Relaxed crystal structures

Nb2C (Pnma), relaxed in r2SCAN:
{"group": "Pnma", "cell": {"a": 10.973, "b": 3.093, "c": 4.976}, "sites": [["Nb", "4c", 0.0461, 0.25, 0.246], ["Nb", "4c", 0.2033, 0.25, 0.7348], ["C", "4c", 0.3757, 0.25, 0.4902]]}

Ta2MoC3 (Immm), relaxed in r2SCAN:
{"group": "Immm", "cell": {"a": 3.129, "b": 9.418, "c": 4.431}, "sites": [["Mo", "2a", 0, 0, 0], ["Ta", "4g", 0, 0.3373, 0], ["C", "2c", 0.5, 0.5, 0], ["C", "4h", 0, 0.33, 0.5]]}

Mo3Al2C (P4132), relaxed in LDA:
{"group": "P4_132", "cell": {"a": 6.779}, "sites": [["Mo", "12d", 0.125, 0.2017, 0.4517], ["Al", "8c", 0.0662, 0.0662, 0.0662], ["C", "4a", 0.375, 0.375, 0.375]]}

ThW2Si2C (P4/mmm), relaxed in r2SCAN:
{"group": "P4/mmm", "cell": {"a": 4.226, "c": 5.377}, "sites": [["Th", "1a", 0, 0, 0], ["W", "2e", 0, 0.5, 0.5], ["Si", "2h", 0.5, 0.5, 0.2198], ["C", "1b", 0, 0, 0.5]]}

ThCr2Si2C (P4/mmm), relaxed in r2SCAN:
{"group": "P4/mmm", "cell": {"a": 4.035, "c": 5.357}, "sites": [["Th", "1a", 0, 0, 0], ["Cr", "2e", 0, 0.5, 0.5], ["Si", "2h", 0.5, 0.5, 0.2279], ["C", "1b", 0, 0, 0.5]]}

ThCr2Si2 (I4/mmm), no spin, relaxed in r2SCAN:
{"group": "I4/mmm", "cell": {"a": 3.959, "c": 10.632}, "sites": [["Th", "2a", 0, 0, 0], ["Cr", "4d", 0, 0.5, 0.25], ["Si", "4e", 0, 0, 0.3766]]}

ThCr2Si2C (P4/mmm), relaxed in LDA:
{"group": "P4/mmm", "cell": {"a": 3.955, "c": 5.215}, "sites": [["Th", "1a", 0, 0, 0], ["Cr", "2e", 0, 0.5, 0.5], ["Si", "2h", 0.5, 0.5, 0.2341], ["C", "1b", 0, 0, 0.5]]}
